Relaxed surfaces of AgGaTeSe (I212121)

Miller indices refer to the conventional cell with roughly a = 6.2 Å, b = 6.3 Å, c = 11.7 Å. A slab's termination, or an adsorbate's site, needn't be the most stable one. Unless it was free, the lattice is the bulk crystal's, which may come from another functional.

A (011) slab (6 Ag, 6 Ga, 6 Se and 6 Te atoms), relaxed in r2SCAN+rVV10 with the first 10 atoms held:
24
Lattice="6.0541 0 0 3.027 6.5254 0 0 0 29.938" pbc="T T F"
Ag 3.027 4.68 11.722
Se 4.541 0.114 12.708
Ga 6.054 1.952 13.221
Te 4.612 4.019 13.878
Ga 6.054 6.087 14.534
Se 1.514 1.399 15.047
Ag 3.027 3.359 16.033
Te 7.496 5.533 16.632
Ag 6.054 1.181 17.23
Se 4.541 3.141 18.216
Se 7.667 3.76 7.394
Te 4.576 1.221 8.035
Ga 2.702 5.504 8.484
Ga 6.029 3.154 9.024
Se 4.688 5.129 9.707
Ag 3.338 0.624 10.404
Te 1.409 2.516 11.117
Ga 6.034 4.977 18.715
Te 1.618 0.572 19.378
Ga 3.141 2.592 20.148
Se 7.692 4.536 20.453
Ag 5.625 0.45 21.165
Ag 6.025 3.283 21.795
Te 3.888 2.005 22.556

A (102) slab (10 Ag, 10 Ga, 10 Se and 10 Te atoms), relaxed in r2SCAN+rVV10:
40
Lattice="6.2847 0 0 0 16.6563 0 0 0 22.9865" pbc="T T F"
Te 3.081 3.316 6.717
Se 3.45 7.167 7.191
Se 2.905 15.394 7.236
Te 3.121 11.237 7.335
Ag 4.038 0.999 7.782
Ga 4.335 5.068 7.957
Ga 4.377 9.146 8.073
Ag 4.413 13.546 8.172
Ag 2.11 2.858 9.239
Ag 1.713 6.762 9.198
Ga 1.705 15.425 9.226
Te 0.103 0.873 9.288
Se 6.151 4.856 9.463
Te 0.197 9.133 9.472
Ga 1.625 11.376 9.48
Se 0.324 13.383 9.483
Ga 4.897 0.836 11.419
Ag 4.704 13.224 11.372
Te 3.178 15.508 11.443
Se 3.476 2.827 11.493
Te 3.178 6.802 11.543
Se 3.006 11.155 11.493
Ga 4.897 4.818 11.568
Ag 4.704 9.086 11.615
Se 6.151 0.798 13.523
Se 0.324 8.927 13.504
Ga 1.625 10.934 13.506
Te 0.197 13.177 13.515
Ag 2.11 2.796 13.748
Te 0.103 4.781 13.698
Ga 1.705 6.885 13.76
Ag 1.713 15.548 13.788
Ag 4.413 8.764 14.814
Ga 4.377 13.164 14.914
Ga 4.335 0.586 15.03
Ag 4.038 4.655 15.205
Te 3.121 11.073 15.652
Se 2.905 6.916 15.75
Se 3.45 15.143 15.796
Te 3.081 2.338 16.27

A (110) slab (6 Ag, 6 Ga, 6 Se and 6 Te atoms), relaxed in r2SCAN+rVV10 with the first 8 atoms held:
24
Lattice="7.1933 0 0 -1.9001 6.9378 0 0 0 25.5164" pbc="T T F"
Se 2.113 2.77 11.56
Ag 1.674 0.146 11.724
Ga 4.417 3.541 11.724
Se 4.553 5.967 11.889
Te 5.527 2.53 13.853
Ag 0.972 3.323 13.904
Ga 3.523 6.865 13.904
Te 1.04 6.078 13.956
Se 4.827 6.449 6.9
Se 1.9 2.697 7.536
Ga 1.402 0.376 7.929
Ag 4.206 4.173 7.933
Ag 4.025 6.805 9.379
Te 1.215 6.192 9.492
Te 5.711 2.68 9.642
Ga 0.969 3.587 9.564
Se 4.72 6.025 15.841
Ga 1.676 0.017 16.086
Se 1.958 2.447 16.198
Ag 4.652 3.253 16.408
Ag 5.078 0.251 17.568
Ga 0.336 3.475 17.62
Te 0.792 5.956 18.264
Te 5.579 2.551 18.885

A (101) slab (6 Ag, 6 Ga, 6 Se and 6 Te atoms), relaxed in r2SCAN+rVV10 with the first 10 atoms held:
24
Lattice="6.2847 0 0 -3.1424 6.4706 0 0 0 29.8073" pbc="T T F"
Ag 1.571 3.956 11.906
Te 0 1.786 12.551
Ga -1.571 6.26 13.125
Se 3.379 4.346 13.825
Ga 4.714 2.433 14.525
Te 3.142 0.437 15.099
Ag 1.571 4.737 15.744
Se -0.237 2.93 16.5
Ag 1.571 1.124 17.257
Te 3.142 5.424 17.902
Te 0.049 4.728 7.212
Se 0.139 0.673 8.314
Ga 1.141 2.814 8.453
Ga -1.568 5.37 9.118
Te 3.252 3.249 9.81
Ag 4.784 0.975 10.368
Se -0.26 5.758 11.149
Ga -1.54 3.461 18.492
Se 3.406 1.523 19.142
Ga 1.64 6.128 19.938
Te 0.141 4.002 20.443
Ag 1.313 1.458 20.649
Ag -1.846 5.224 21.607
Se 5.707 0.294 22.021

A (012) slab (10 Ag, 10 Ga, 10 Se and 10 Te atoms), relaxed in r2SCAN+rVV10:
40
Lattice="6.0541 0 0 0 16.9946 0 0 0 23.1783" pbc="T T F"
Se 1.579 14.554 6.915
Te 1.203 1.963 7.032
Te 1.724 10.505 7.054
Se 1.49 6.577 7.568
Ag 2.518 4.149 7.845
Ga 2.617 12.791 7.922
Ag 2.569 16.754 7.898
Ga 2.736 8.471 8.241
Ag 0.335 15.05 9.173
Ga 0.16 2.055 9.34
Se 4.769 8.506 9.409
Se 4.666 0.139 9.491
Te 4.655 4.216 9.521
Ga 6.047 6.38 9.466
Ag 0.366 10.698 9.466
Te 4.594 12.821 9.551
Ga 3.203 0.209 11.4
Se 1.599 2.066 11.384
Ag 3.028 8.876 11.384
Te 1.502 6.573 11.589
Te 1.691 15.07 11.589
Ag 3.028 4.27 11.794
Se 1.599 11.08 11.794
Ga 3.203 12.936 11.778
Te 4.594 0.324 13.627
Ag 0.366 2.447 13.712
Ga 6.047 6.766 13.713
Te 4.655 8.93 13.657
Se 4.666 13.007 13.687
Se 4.769 4.639 13.77
Ga 0.16 11.09 13.839
Ag 0.335 15.09 14.005
Ga 2.736 4.675 14.937
Ga 2.617 0.355 15.256
Ag 2.518 8.996 15.334
Ag 2.569 13.387 15.28
Se 1.49 6.569 15.61
Te 1.724 2.64 16.125
Te 1.203 11.183 16.146
Se 1.579 15.586 16.263
